Relaxed point defects in La2CuLiO2Se2 (P-4m2)

Each is one defect in a periodic cell, named by the atoms that it adds and removes. Nearby atoms may have rearranged, and its site needn't be the most stable one. Unless it was free, the lattice is the bulk crystal's, which may come from another functional.

Li in place of one O atom (Cu8La16Li9O15Se16, charge +3), loosely relaxed in r2SCAN:
64
Lattice="-8.1514 -8.1514 0 8.1514 -8.1514 0 0 -8.1514 8.8744" pbc="T T T"
O 0 -12.24 0.046
O 2.055 -10.201 0.008
O 6.338 -9.845 0.045
O 4.149 -8.151 0.012
O 6.338 -6.457 0.045
O 2.055 -6.102 0.009
O 0 -4.062 0.046
Li 5.953 -8.151 0.862
La -4.056 -10.176 1.193
La -0.005 -10.153 1.234
La 4.023 -10.226 1.233
La -4.054 -6.126 1.192
La -0.007 -6.149 1.235
La 4.024 -6.076 1.234
La 0.064 -14.1 1.388
La 0.063 -2.203 1.389
Se 1.991 -16.302 2.899
Se -6.105 -12.26 2.977
Se -2.024 -12.225 2.961
Se 2.047 -12.195 2.976
Se 6.128 -12.23 2.961
Se -2.056 -8.153 2.955
Se 2.075 -8.152 2.952
Se -1.968 -16.302 3.139
Li -4.145 -8.151 4.342
Cu 2.018 -14.262 4.4
Li -4.062 -12.241 4.425
Li 4.089 -12.214 4.425
Cu -6.133 -10.192 4.399
Cu -2.029 -10.19 4.415
Li 0.029 -8.151 4.378
Cu -2.029 -6.115 4.414
Cu -2.004 -18.397 4.506
Li -4.072 -16.303 4.451
Li 0.084 -16.303 4.513
Cu -6.108 -14.291 4.462
Cu -2.004 -14.208 4.507
Li 0.013 -12.185 4.47
Cu 2.044 -10.164 4.462
Li 0.012 -4.118 4.471
Se 0.039 -18.38 5.931
Se 4.058 -14.262 5.861
Se -4.066 -14.245 5.92
Se 0.039 -14.225 5.931
Se -4.095 -10.193 5.861
Se 4.085 -10.209 5.919
Se -0.003 -10.137 5.92
Se -0.003 -6.166 5.921
La 5.97 -16.304 7.18
La -5.928 -16.303 7.532
La -1.979 -16.301 7.612
La -1.987 -20.407 7.672
La 2.036 -20.394 7.654
La 2.044 -16.303 7.67
La -1.987 -12.198 7.671
La 2.037 -12.211 7.654
O -2.025 -18.361 8.849
O -4.04 -16.303 8.823
O -2.024 -14.243 8.848
O -6.191 -18.243 8.87
O 0.014 -16.302 8.868
O -6.189 -14.362 8.87
O 4.113 -12.257 8.862
O -4.038 -12.196 8.861

Li in place of one O atom (Cu8La16Li9O15Se16, charge -1), relaxed in r2SCAN:
64
Lattice="-8.1514 -8.1514 0 8.1514 -8.1514 0 0 -8.1514 8.8744" pbc="T T T"
O -4.072 -12.218 0
O 4.074 -12.23 0.014
O -2.008 -10.232 0.032
O 6.144 -10.147 0.032
O 0.01 -8.167 0.014
O 4.079 -8.161 0
O -4.077 -8.149 0.014
O 0.01 -4.06 0.013
O -6.107 -10.191 0.05
O 2.044 -10.189 0.051
La 0.028 -10.269 1.232
La -0.003 -6.114 1.245
La 4.091 -6.114 1.235
La 0.029 -1.959 1.231
La -4.063 -10.185 1.256
La 4.088 -10.194 1.256
La -4.042 -6.114 1.309
La -0.073 -14.266 1.621
Se 2.034 -16.257 2.94
Se 2.034 -12.274 2.94
Se 6.125 -12.193 2.924
Se -2.027 -8.186 2.924
Se -2.027 -16.297 2.993
Se -6.088 -12.231 2.95
Se -2.026 -12.235 2.993
Se 2.063 -8.149 2.951
Cu -2.079 -6.113 4.298
Li 0.011 -20.314 4.392
Cu -2.01 -18.334 4.41
Cu -6.029 -14.264 4.38
Li 4.088 -12.223 4.412
Cu -6.134 -10.182 4.381
Cu -2.012 -10.198 4.41
Cu 2.018 -10.198 4.381
Li -4.064 -8.157 4.412
Li 0.011 -8.218 4.392
Li -4.079 -16.284 4.459
Li 0.023 -16.342 4.476
Cu -2.072 -14.266 4.476
Cu 2.026 -14.265 4.457
Li -4.079 -12.248 4.459
Li 0.024 -12.191 4.476
Se -0.012 -6.114 5.717
Se 0.006 -18.345 5.941
Se -0.004 -14.266 5.909
Se 4.097 -14.267 5.881
Se -4.055 -10.185 5.885
Se 0.005 -10.188 5.94
Se 4.098 -10.196 5.885
Se -4.088 -14.266 5.956
La 2.134 -20.292 7.552
La -6.017 -16.391 7.55
La -2.043 -20.384 7.656
La -2.017 -16.311 7.683
La 2.042 -16.316 7.675
La 6.109 -16.299 7.655
La -2.016 -12.219 7.682
La 2.042 -12.215 7.675
Li 0.224 -22.418 8.008
O 0.066 -24.232 8.784
O 0.065 -20.602 8.785
O -2.023 -14.265 8.867
O 2.046 -14.265 8.86
O 6.118 -14.266 8.867

Li in place of one O atom (Cu8La16Li9O15Se16, charge +2, atomic moments summing to 0.4 μB), relaxed in r2SCAN:
64
Lattice="-8.1514 -8.1514 0 8.1514 -8.1514 0 0 -8.1514 8.8744" pbc="T T T"
O 0.019 -16.243 0.016
O 0.018 -12.284 0.017
O -4.108 -12.211 0.021
O -2.078 -10.166 0.016
O 6.073 -10.21 0.017
O -0.029 -8.159 0.013
O 4.044 -8.165 0.021
O 2.007 -6.112 0.016
O 6.073 -6.112 0.036
O -0.03 -4.065 0.013
La -0.022 -10.2 1.245
La 4.031 -10.226 1.207
La -4.12 -10.15 1.206
La -0.035 -6.112 1.222
La -0.022 -2.023 1.245
La -0.133 -14.264 1.31
La 4.025 -6.112 1.261
La -3.996 -6.112 1.673
Se -6.159 -12.189 2.944
Se 1.992 -8.185 2.944
Se -2.061 -16.323 2.959
Se 2.024 -16.27 2.97
Se 2.024 -12.258 2.97
Se -2.062 -12.204 2.958
Se 6.083 -12.213 3
Se -2.069 -8.164 3.001
Cu 1.928 -6.111 4.35
Li -0.023 -16.294 4.445
Cu -2.021 -14.264 4.402
Li -4.112 -12.176 4.397
Li -0.024 -12.233 4.445
Li 8.134 -12.222 4.448
Li -0.018 -8.153 4.449
Li 4.039 -8.2 4.398
Cu -2.069 -18.317 4.478
Cu 2.011 -18.331 4.453
Li 4.045 -16.336 4.501
Cu 2.009 -14.264 4.494
Cu 6.113 -14.263 4.488
Li 4.045 -12.191 4.501
Cu -2.071 -10.211 4.479
Cu 2.01 -10.196 4.453
Se -4.143 -14.263 5.741
Se -0.029 -18.329 5.911
Se -0.039 -14.263 5.92
Se 4.058 -14.264 5.918
Se -4.106 -10.201 5.933
Se -0.03 -10.197 5.91
Se 4.046 -10.175 5.933
Se -0.005 -6.11 5.93
La 1.968 -20.273 7.566
La -6.183 -16.406 7.565
La -2.072 -20.386 7.681
La -2.004 -16.337 7.65
La 2.025 -16.287 7.661
La 6.079 -16.293 7.681
La -2.006 -12.191 7.65
La 2.024 -12.241 7.66
Li -3.981 -14.266 8.029
O -4.205 -16.064 8.84
O -4.205 -12.463 8.841
O 2.016 -18.36 8.867
O -2.128 -14.264 8.864
O 2.015 -10.168 8.866

Li in place of one Se atom (Cu8La16Li9O16Se15, charge +1), loosely relaxed in r2SCAN:
64
Lattice="-8.1514 -8.1514 0 8.1514 -8.1514 0 0 -8.1514 8.8744" pbc="T T T"
O -4.068 -12.217 0.008
O 4.065 -12.216 0.021
O -6.11 -10.184 0.009
O -2.044 -10.194 0.006
O 2.041 -10.198 0.008
O 6.109 -10.186 0.003
O -4.085 -8.164 0.02
O 4.086 -8.161 0.007
O -6.108 -6.114 0.006
O 6.105 -6.113 0.005
O -0.002 -0.003 0.001
La -0.002 -10.181 1.189
La -4.061 -6.114 1.194
La 4.049 -6.114 1.181
La -0.002 -2.045 1.187
La -0.006 -14.263 1.263
La -4.073 -10.192 1.274
La 4.079 -10.187 1.272
La -0.006 -6.113 1.26
Se -6.121 -12.252 2.929
Se 6.12 -12.252 2.931
Se -2.031 -8.126 2.932
Se 2.03 -8.127 2.932
Se -1.999 -16.294 2.981
Se 1.993 -16.27 2.99
Se 1.994 -12.258 2.989
Se -1.999 -12.235 2.978
Li -0.005 -16.421 4.426
Li -4.041 -16.27 4.405
Li 4.047 -16.271 4.406
Cu -6.068 -14.265 4.444
Cu 6.067 -14.265 4.434
Li -4.04 -12.258 4.403
Li 4.046 -12.259 4.406
Li -0.006 -12.107 4.424
Cu -6.127 -10.195 4.392
Cu -2.029 -10.177 4.401
Cu 2.024 -10.184 4.394
Cu 6.123 -10.202 4.4
Li 0.002 -8.142 4.424
Li 0.003 -4.087 4.422
Cu 1.377 -14.263 4.706
Cu -1.35 -14.265 4.759
Se 0.001 -18.372 5.903
Se -3.975 -14.264 5.882
Se 3.977 -14.265 5.878
Se -4.078 -10.19 5.851
Se -0.001 -10.159 5.905
Se 4.073 -10.188 5.852
Se 0.002 -6.114 5.898
Li 0.029 -14.263 7.426
La -2.025 -20.396 7.644
La 2.032 -20.4 7.647
La -2.135 -16.383 7.597
La 2.141 -16.397 7.591
La 6.129 -16.285 7.645
La -2.138 -12.15 7.595
La 2.138 -12.134 7.59
La -6.121 -16.284 7.651
O 0 -16.182 8.646
O -0.002 -12.35 8.642
O -1.979 -14.267 8.724
O 1.971 -14.266 8.691
O -0.001 -20.373 8.872

Li in place of one Se atom (Cu8La16Li9O16Se15, charge +3), loosely relaxed in r2SCAN:
64
Lattice="-8.1514 -8.1514 0 8.1514 -8.1514 0 0 -8.1514 8.8744" pbc="T T T"
O -0.001 -12.203 0.019
O -6.097 -6.114 0.006
O 6.098 -6.114 0.004
O -0.002 -0.017 0.016
O -4.071 -12.211 0.058
O 4.07 -12.209 0.058
O -6.101 -10.184 0.058
O -2.057 -10.185 0.066
O 2.056 -10.186 0.064
O 6.099 -10.185 0.06
O -4.084 -8.163 0.063
O 4.084 -8.165 0.062
La 0 -14.255 1.103
La 0.002 -10.143 1.203
La -4.054 -6.107 1.215
La -0.001 -6.104 1.2
La 4.047 -6.11 1.218
La 0.002 -2.084 1.197
La -4.081 -10.19 1.296
La 4.077 -10.192 1.298
Se -6.121 -12.206 2.987
Se 6.111 -12.207 2.989
Se -2.044 -8.156 2.989
Se 2.036 -8.159 2.988
Se -1.966 -16.232 3.118
Se 1.958 -16.224 3.122
Se -1.976 -12.282 3.097
Se 1.965 -12.292 3.102
Li 0.011 -14.373 4.109
Li -0.003 -16.939 4.242
Cu -2.533 -14.247 4.296
Cu 2.541 -14.248 4.303
Li -0.004 -11.713 4.295
Li -0.001 -20.382 4.466
Cu -6.127 -14.259 4.451
Cu 6.117 -14.258 4.45
Li -4.129 -12.185 4.49
Li 4.126 -12.185 4.493
Cu -6.071 -10.262 4.519
Cu 6.062 -10.262 4.523
Cu -2.072 -10.125 4.503
Cu 2.064 -10.129 4.5
Li -4.024 -8.183 4.499
Li 4.021 -8.182 4.496
Li -0.001 -8.144 4.462
Se -0.001 -6.113 5.926
Se -0.002 -18.367 6.026
Se -4.114 -14.26 5.993
Se 4.115 -14.261 6.003
Se -4.075 -10.188 5.956
Se -0.002 -10.171 6.004
Se 4.066 -10.184 5.956
La -2.032 -20.369 7.68
La 2.038 -20.372 7.682
La -2.1 -16.358 7.704
La 2.104 -16.358 7.703
La -6.113 -16.304 7.674
La 6.12 -16.306 7.669
La -2.101 -12.169 7.702
La 2.102 -12.169 7.705
O 0 -16.274 8.811
O -2.03 -14.263 8.823
O 2.031 -14.264 8.821
O -0.002 -12.244 8.804

Li in place of one Se atom (Cu8La16Li9O16Se15, charge -1), loosely relaxed in r2SCAN:
64
Lattice="-8.1514 -8.1514 0 8.1514 -8.1514 0 0 -8.1514 8.8744" pbc="T T T"
O 0.002 -16.309 0.025
O -2.011 -14.266 0.038
O 2.009 -14.266 0.039
O -4.045 -12.224 0.016
O 0 -12.222 0.024
O 4.045 -12.229 0.011
O 4.107 -8.155 0.016
O -4.106 -8.15 0.011
La 0.003 -6.111 1.147
La -4.077 -10.19 1.25
La 0.002 -10.155 1.18
La 4.076 -10.19 1.249
La -4.097 -6.113 1.237
La 4.098 -6.113 1.242
La 0.001 -2.074 1.182
La -0.002 -14.265 1.298
Se -6.139 -12.228 2.931
Se 6.138 -12.235 2.929
Se 2.012 -8.151 2.931
Se -2.013 -8.144 2.929
Se -2.062 -16.308 2.954
Se 2.06 -16.28 2.967
Se 2.06 -12.25 2.968
Se -2.062 -12.221 2.954
Li 0.001 -20.365 4.437
Cu 2.021 -18.312 4.397
Li -4.083 -16.264 4.433
Li 4.091 -16.256 4.433
Li -4.083 -12.267 4.433
Li 4.091 -12.275 4.433
Cu -2.025 -10.205 4.406
Cu 2.022 -10.218 4.399
Cu 6.127 -10.175 4.405
Li 0.002 -8.165 4.438
Cu -1.977 -6.113 4.395
Cu 1.975 -6.113 4.391
Li -0.01 -16.136 4.453
Li -0.01 -12.394 4.454
Cu -1.927 -14.265 4.92
Cu 1.917 -14.265 4.927
Se 0.001 -18.294 5.878
Se -4.279 -14.265 5.933
Se 4.279 -14.265 5.939
Se -4.078 -10.186 5.867
Se 0.002 -10.236 5.878
Se 4.074 -10.194 5.868
Se 0 -6.113 5.911
Li -0.008 -14.265 6.335
La -2.124 -16.31 7.611
La 2.135 -16.311 7.613
La -2.125 -12.218 7.609
La 2.135 -12.22 7.611
La -2.015 -20.388 7.667
La 2.019 -20.389 7.662
La -6.131 -16.294 7.66
La 6.138 -16.296 7.667
O 0.001 -16.237 8.719
O 0 -12.291 8.717
O -2.063 -14.264 8.833
O 2.075 -14.265 8.841
O -2.042 -18.326 8.867
O 2.043 -18.334 8.869
O -2.04 -10.204 8.867
O 2.041 -10.196 8.868

Li in place of one Se atom (Cu8La16Li9O16Se15, charge -3, atomic moments summing to 0.9 μB), loosely relaxed in r2SCAN:
64
Lattice="-8.1514 -8.1514 0 8.1514 -8.1514 0 0 -8.1514 8.8744" pbc="T T T"
O 0.001 -16.289 0.009
O -2.013 -14.265 0.044
O 2.009 -14.265 0.032
O 0 -12.241 0.01
O -0.003 -8.177 0.02
O -2.076 -6.113 0.029
O 2.075 -6.114 0.033
O -0.003 -4.051 0.022
La -4.076 -10.188 1.176
La -0.004 -10.192 1.212
La 4.076 -10.189 1.176
La -4.089 -6.114 1.217
La -0.005 -6.115 1.162
La 4.085 -6.114 1.222
La -0.004 -2.034 1.212
La -0.001 -14.266 1.304
Se -2.069 -16.386 2.879
Se 2.066 -16.381 2.87
Se -6.117 -12.237 2.938
Se 6.108 -12.237 2.935
Se -2.068 -12.144 2.879
Se 2.066 -12.149 2.87
Se -2.044 -8.144 2.935
Se 2.034 -8.143 2.937
Li -4.032 -16.271 4.423
Li 4.027 -16.261 4.425
Li -4.033 -12.259 4.424
Li 4.027 -12.27 4.425
Cu -6.13 -10.184 4.409
Cu -2.032 -10.185 4.414
Cu 2.022 -10.195 4.41
Cu 6.12 -10.195 4.412
Li -0.003 -8.141 4.409
Cu -1.99 -6.115 4.382
Cu 1.989 -6.114 4.39
Li -0.003 -4.088 4.41
Li 0.007 -16.142 4.462
Li 0.008 -12.389 4.462
Cu -1.93 -14.262 4.885
Cu 1.938 -14.265 4.955
Se -0.003 -18.374 5.872
Se -4.255 -14.265 5.916
Se 4.273 -14.265 5.927
Se -4.082 -10.184 5.87
Se -0.002 -10.156 5.871
Se 4.071 -10.195 5.87
Se -0.001 -6.115 5.886
Li -0.009 -14.266 6.146
La 2.022 -20.39 7.642
La -6.129 -16.292 7.644
La -2.026 -16.275 7.604
La 2.029 -16.277 7.612
La -2.025 -12.255 7.603
La 2.028 -12.254 7.611
La -2.02 -20.391 7.652
La 6.132 -16.292 7.653
O 2.032 -18.351 8.827
O -2.034 -18.344 8.823
O -4.096 -16.288 8.844
O 4.094 -16.291 8.849
O -4.096 -12.242 8.845
O 4.094 -12.239 8.85
O -2.034 -10.187 8.824
O 2.033 -10.18 8.827

Li in place of one Se atom (Cu8La16Li9O16Se15, charge +2, atomic moments summing to 0.3 μB), loosely relaxed in r2SCAN:
64
Lattice="-8.1514 -8.1514 0 8.1514 -8.1514 0 0 -8.1514 8.8744" pbc="T T T"
O -4.069 -12.216 0.005
O -0.002 -12.213 0.004
O 4.07 -12.218 0.012
O -6.11 -10.185 0.02
O -2.041 -10.187 0.02
O 2.043 -10.194 0.021
O 6.11 -10.191 0.019
O -4.081 -8.161 0.015
O 4.084 -8.162 0.008
O 6.103 -6.113 0.001
O 0 -0.014 0.004
La -0.002 -14.265 1.221
La 0.002 -10.153 1.187
La -4.05 -6.113 1.171
La 4.027 -6.113 1.16
La 0 -2.074 1.189
La -4.076 -10.187 1.262
La 4.077 -10.193 1.262
La -0.01 -6.113 1.358
Se -6.137 -12.231 2.939
Se 6.135 -12.232 2.944
Se -2.017 -8.148 2.946
Se 2.014 -8.148 2.94
Se -2.023 -16.299 2.976
Se 2.018 -16.278 2.984
Se 2.018 -12.251 2.984
Se -2.022 -12.229 2.975
Cu -2.336 -14.265 4.221
Cu 2.302 -14.265 4.274
Cu -2.025 -18.332 4.438
Cu 2.02 -18.326 4.427
Li -4.109 -12.212 4.418
Li 4.109 -12.218 4.424
Cu -2.025 -10.199 4.438
Cu 2.02 -10.205 4.428
Li -4.043 -8.161 4.424
Li 4.043 -8.167 4.419
Cu -2.026 -6.114 4.422
Cu 2.03 -6.114 4.427
Li 0.003 -20.352 4.453
Li -0.001 -16.228 4.456
Li -0.002 -12.303 4.456
Li 0.003 -8.179 4.453
Se 0.001 -18.287 5.897
Se -4.074 -14.265 5.895
Se 4.088 -14.265 5.904
Se -4.079 -10.194 5.872
Se -0.001 -10.243 5.897
Se 4.072 -10.186 5.872
Se 0.005 -6.114 5.896
La -2.124 -16.379 7.632
La 2.133 -16.398 7.625
Li 0.052 -14.266 7.648
La -2.123 -12.15 7.632
La 2.131 -12.133 7.621
La -2.016 -20.385 7.656
La 2.025 -20.39 7.662
La -6.123 -16.292 7.661
La 6.136 -16.296 7.658
O 0.001 -16.189 8.709
O -1.953 -14.265 8.737
O 1.945 -14.264 8.689
O 0.001 -12.339 8.711
O -6.106 -14.265 8.87

Li in place of one Se atom (Cu8La16Li9O16Se15, charge -2, atomic moments summing to 0.5 μB), relaxed in r2SCAN:
64
Lattice="-8.1514 -8.1514 0 8.1514 -8.1514 0 0 -8.1514 8.8744" pbc="T T T"
O 0 -16.301 0.008
O -2.017 -14.265 0.037
O 2.011 -14.265 0.031
O -0.001 -12.229 0.009
O -2.088 -6.113 0.045
O 2.092 -6.114 0.044
La -4.076 -10.188 1.201
La -0.002 -10.174 1.204
La 4.074 -10.191 1.201
La -4.101 -6.114 1.243
La 0 -6.114 1.163
La 4.096 -6.114 1.25
La -0.002 -2.052 1.204
La -0.001 -14.266 1.293
Se -2.085 -16.347 2.904
Se 2.081 -16.334 2.908
Se -6.13 -12.221 2.949
Se -2.084 -12.185 2.905
Se 2.08 -12.196 2.908
Se 6.124 -12.225 2.946
Se -2.027 -8.155 2.945
Se 2.021 -8.159 2.949
Li -0.002 -20.36 4.433
Cu 2.032 -18.321 4.412
Li -4.066 -16.277 4.434
Li 4.07 -16.27 4.433
Li -0.004 -16.127 4.371
Li -0.004 -12.404 4.372
Li -4.066 -12.255 4.434
Li 4.07 -12.261 4.433
Cu -2.041 -10.199 4.413
Cu 2.033 -10.209 4.412
Cu 6.11 -10.181 4.413
Li -0.002 -8.172 4.433
Cu -1.99 -6.114 4.397
Cu 1.984 -6.114 4.397
Cu -1.924 -14.264 4.77
Cu 1.922 -14.265 4.782
Se -0.002 -18.27 5.864
Se -4.246 -14.265 5.915
Se 4.247 -14.266 5.919
Se -0.002 -10.26 5.865
Se -4.08 -10.184 5.88
Se 4.071 -10.196 5.88
Se -0.003 -6.114 5.899
Li -0.004 -14.266 6.096
La 2.028 -20.389 7.648
La -6.123 -16.294 7.65
La -2.063 -16.266 7.622
La 2.07 -16.269 7.624
La -2.063 -12.263 7.623
La 2.07 -12.26 7.625
La -2.025 -20.388 7.658
La 6.126 -16.295 7.658
O -2.038 -18.335 8.838
O 2.038 -18.341 8.841
O -2.039 -10.196 8.839
O 2.039 -10.19 8.842
O -4.058 -20.386 8.866
O -4.098 -16.291 8.859
O 0 -16.315 8.859
O 4.093 -16.296 8.866
O -4.099 -12.239 8.859
O 0 -12.214 8.861

Li in place of one La atom (Cu8La15Li9O16Se16, charge -2), loosely relaxed in r2SCAN:
64
Lattice="-8.1514 -8.1514 0 8.1514 -8.1514 0 0 -8.1514 8.8744" pbc="T T T"
O -4.075 -12.219 0.026
O 4.08 -12.219 0.025
O -6.103 -10.194 0.032
O -2.041 -10.184 0.032
O 2.046 -10.185 0.034
O 6.108 -10.195 0.031
O -4.071 -8.156 0.024
O 0.003 -8.157 0.042
O 4.076 -8.156 0.024
O -2.041 -6.112 0.041
O 2.05 -6.113 0.04
O 0.004 -4.068 0.038
Li -0.001 -14.256 0.406
La 0.001 -10.29 1.227
La -4.175 -6.113 1.224
La 0.003 -6.111 1.248
La 4.181 -6.113 1.224
La 0.002 -1.935 1.218
La -4.075 -10.187 1.256
La 4.076 -10.186 1.256
Se -2.071 -16.321 2.981
Se 2.072 -16.325 2.981
Se -6.116 -12.226 2.987
Se -2.072 -12.209 2.98
Se 2.073 -12.204 2.98
Se 6.117 -12.225 2.99
Se -2.035 -8.147 2.991
Se 2.035 -8.15 2.987
Li 0.003 -16.249 4.374
Cu -6.101 -14.263 4.446
Cu -2.055 -14.266 4.443
Cu 2.056 -14.265 4.436
Li 0.002 -12.281 4.372
Cu -2.057 -10.211 4.447
Cu 2.057 -10.21 4.448
Li 0.004 -8.176 4.45
Li 0.004 -20.353 4.45
Cu -2.057 -18.317 4.451
Cu 2.057 -18.318 4.451
Li -4.076 -16.313 4.455
Li 4.078 -16.316 4.458
Cu 6.102 -14.262 4.456
Li -4.075 -12.215 4.455
Li 4.078 -12.211 4.457
Se 0 -18.303 5.896
Se -4.062 -14.264 5.913
Se 0.002 -14.264 5.917
Se 4.06 -14.264 5.913
Se -4.076 -10.193 5.948
Se 0.001 -10.226 5.894
Se 4.074 -10.183 5.948
Se 0.005 -6.113 5.888
La -2.008 -20.395 7.673
La 2.019 -20.397 7.676
La -6.135 -16.283 7.68
La -2.027 -16.3 7.707
La 2.04 -16.304 7.707
La 6.146 -16.287 7.676
La -2.028 -12.227 7.707
La 2.042 -12.226 7.706
O 0.002 -20.34 8.797
O -6.078 -14.263 8.793
O 6.086 -14.264 8.786
O 0.003 -8.188 8.795

La in place of one O atom (Cu8La17Li8O15Se16, charge +1, atomic moments summing to 1.2 μB), relaxed in r2SCAN:
64
Lattice="-8.1514 -8.1514 0 8.1514 -8.1514 0 0 -8.1514 8.8744" pbc="T T T"
O -1.935 -14.272 0.033
O -4.039 -12.248 0.013
O -2.025 -10.192 0
O 0.017 -8.136 0.011
O 4.101 -8.141 0.015
O -2.041 -6.116 0.009
O 2.06 -6.115 0.045
O 0.017 -4.096 0.007
O -2.041 -2.048 0.001
O -0.004 -12.222 0.067
O 8.132 -8.194 0.065
La 0.027 -10.198 1.215
La -4.13 -6.121 1.179
La 4.126 -6.118 1.239
La 0.029 -2.036 1.212
La -4.054 -10.193 1.255
La 4.091 -10.193 1.262
La -0.003 -6.114 1.265
La -0.152 -14.231 1.9
Se -6.061 -12.162 2.924
Se 6.053 -12.167 2.871
Se -2.096 -8.211 2.883
Se 2.08 -8.208 2.935
Se -2.045 -16.335 3.032
Se 2.019 -16.291 2.984
Se -2.052 -12.182 3.046
Se 2.023 -12.228 2.993
Cu 5.892 -14.263 4.197
Li -0.001 -20.226 4.293
Li -0.007 -8.256 4.323
Cu 2.097 -6.107 4.299
Cu 2.05 -18.302 4.446
Li 4.063 -16.284 4.415
Li 4.07 -12.255 4.415
Cu 6.147 -10.229 4.444
Li 4.07 -8.156 4.441
Li 0.022 -16.352 4.508
Cu -2.106 -14.268 4.525
Cu 2.054 -14.267 4.502
Li -4.09 -12.224 4.451
Li 0.023 -12.165 4.521
Cu 2.049 -10.219 4.451
Cu -2.01 -10.139 4.465
Se -0.13 -6.072 5.354
Se 0.013 -18.347 5.927
Se -4.119 -14.267 5.908
Se -0.003 -14.262 5.896
Se 4.087 -14.27 5.906
Se 0.009 -10.168 5.931
Se 4.13 -10.244 5.885
Se -4.04 -10.148 5.894
La -5.879 -16.584 7.439
La 2.246 -20.118 7.469
La -2.067 -20.338 7.652
La 6.065 -16.363 7.654
La -1.995 -16.294 7.672
La 2.053 -16.253 7.672
La 2.059 -12.282 7.672
La -2.002 -12.244 7.673
La 0.54 -22.466 8.098
O 2.081 -18.303 8.861
O -4.064 -16.319 8.855
O -4.079 -12.221 8.857
O 2.091 -10.234 8.854

La in place of one O atom (Cu8La17Li8O15Se16, charge +3), loosely relaxed in r2SCAN:
64
Lattice="-8.1514 -8.1514 0 8.1514 -8.1514 0 0 -8.1514 8.8744" pbc="T T T"
O -1.873 -14.266 0.011
O -4.045 -12.25 0.016
O 4.075 -12.217 0.018
O -6.053 -10.254 0.01
O -2.02 -10.214 0.014
O 6.13 -10.166 0.013
O 2.099 -10.127 0.009
O -4.075 -8.163 0.018
O 0.018 -8.144 0.037
O 4.107 -8.13 0.016
O -2.029 -6.114 0.042
O 0.017 -4.084 0.038
O 2.056 -6.114 0.064
La 0.037 -10.193 1.215
La 4.121 -6.115 1.247
La 0.035 -2.035 1.215
La -4.042 -10.21 1.315
La 4.109 -10.17 1.314
La -4.036 -6.114 1.25
La 0.008 -6.114 1.318
La -0.125 -14.265 1.866
Se -6.057 -12.168 2.932
Se 6.051 -12.141 2.888
Se -2.099 -8.238 2.888
Se 2.094 -8.21 2.931
Se -2.041 -16.296 3.042
Se 2.003 -16.282 2.974
Se -2.041 -12.235 3.042
Se 2.003 -12.25 2.974
Cu 5.828 -14.266 4.155
Li 0.005 -20.197 4.295
Li 0.005 -8.332 4.296
Cu 2.117 -6.114 4.316
Cu -1.998 -18.351 4.446
Cu 2.037 -18.307 4.434
Li 4.047 -16.287 4.41
Li 4.047 -12.245 4.41
Cu -1.997 -10.18 4.446
Cu 2.036 -10.224 4.431
Li 0.02 -16.35 4.527
Li -4.091 -16.292 4.456
Cu -2.098 -14.266 4.546
Cu 2.034 -14.267 4.51
Li -4.091 -12.239 4.456
Li 0.02 -12.181 4.528
Se -0.162 -6.113 5.208
Se 0.017 -18.346 5.94
Se -0.024 -14.266 5.919
Se 4.073 -14.266 5.902
Se -4.038 -10.155 5.87
Se 0.018 -10.184 5.939
Se 4.113 -10.226 5.869
Se -4.173 -14.266 5.976
La 2.302 -20.036 7.519
La -5.848 -16.648 7.52
La -2.164 -20.271 7.624
La 5.987 -16.412 7.623
La -1.981 -16.286 7.696
La 2.035 -16.229 7.672
La 2.034 -12.302 7.672
La -1.981 -12.246 7.694
La 0.352 -22.418 7.891
O 0.103 -20.407 8.809
O -8.048 -16.277 8.809

La in place of one O atom (Cu8La17Li8O15Se16, charge +5), loosely relaxed in r2SCAN:
64
Lattice="-8.1514 -8.1514 0 8.1514 -8.1514 0 0 -8.1514 8.8744" pbc="T T T"
O 1.919 -14.332 0.044
O -4.08 -12.214 0.016
O 4.072 -12.239 0.017
O -4.059 -8.151 0.014
O 1.919 -1.969 0.045
O 0.088 -12.107 0.066
O -2.018 -10.164 0.051
O -2.019 -6.139 0.051
O 0.087 -4.196 0.067
O -1.864 -14.138 0.265
La 6.763 -8.151 0.266
O -1.865 -2.164 0.265
La -4.052 -10.18 1.233
La -4.053 -6.122 1.232
La 4.072 -10.252 1.251
La 0.043 -10.084 1.257
La 0.042 -6.219 1.257
La 4.072 -6.05 1.251
La 0.198 -13.792 1.571
La 0.198 -2.512 1.571
Se 1.804 -16.303 2.797
Se -2.049 -12.22 2.997
Se 6.102 -12.234 2.997
Se 2.092 -8.152 2.974
Se -2.035 -16.302 3.052
Se -6.1 -12.386 3.074
Se 2.052 -12.069 3.072
Se -2.108 -8.151 3.106
Li 3.71 -16.303 4.169
Cu 1.9 -18.383 4.352
Cu 1.9 -14.224 4.351
Cu 6.088 -14.146 4.377
Li -4.056 -12.349 4.45
Li 4.096 -12.105 4.45
Cu -2.064 -10.308 4.376
Li 0.113 -8.151 4.384
Cu -2.027 -18.375 4.51
Li -4.075 -16.303 4.483
Li -0.006 -16.303 4.504
Cu -2.027 -14.23 4.51
Cu -6.113 -14.365 4.568
Li 8.123 -12.309 4.557
Li -0.028 -12.145 4.556
Cu 2.039 -10.09 4.566
Se 3.909 -14.19 5.74
Se -4.242 -10.264 5.739
Se 0.001 -18.367 5.92
Se 0.001 -14.239 5.92
Se -4.063 -14.287 5.969
Se 4.089 -10.167 5.969
Se -0.073 -10.098 6.012
Se -0.073 -6.205 6.014
La 5.715 -16.304 6.323
La 2.062 -20.373 7.641
La -5.914 -16.302 7.594
La -1.999 -16.303 7.631
La 2.059 -16.302 7.62
La 2.06 -12.233 7.643
La -1.983 -20.328 7.734
La -1.982 -12.277 7.734
O 4.54 -16.302 8.64
O 0.043 -16.303 8.845
O 2.135 -18.274 8.869
O 2.134 -14.332 8.87
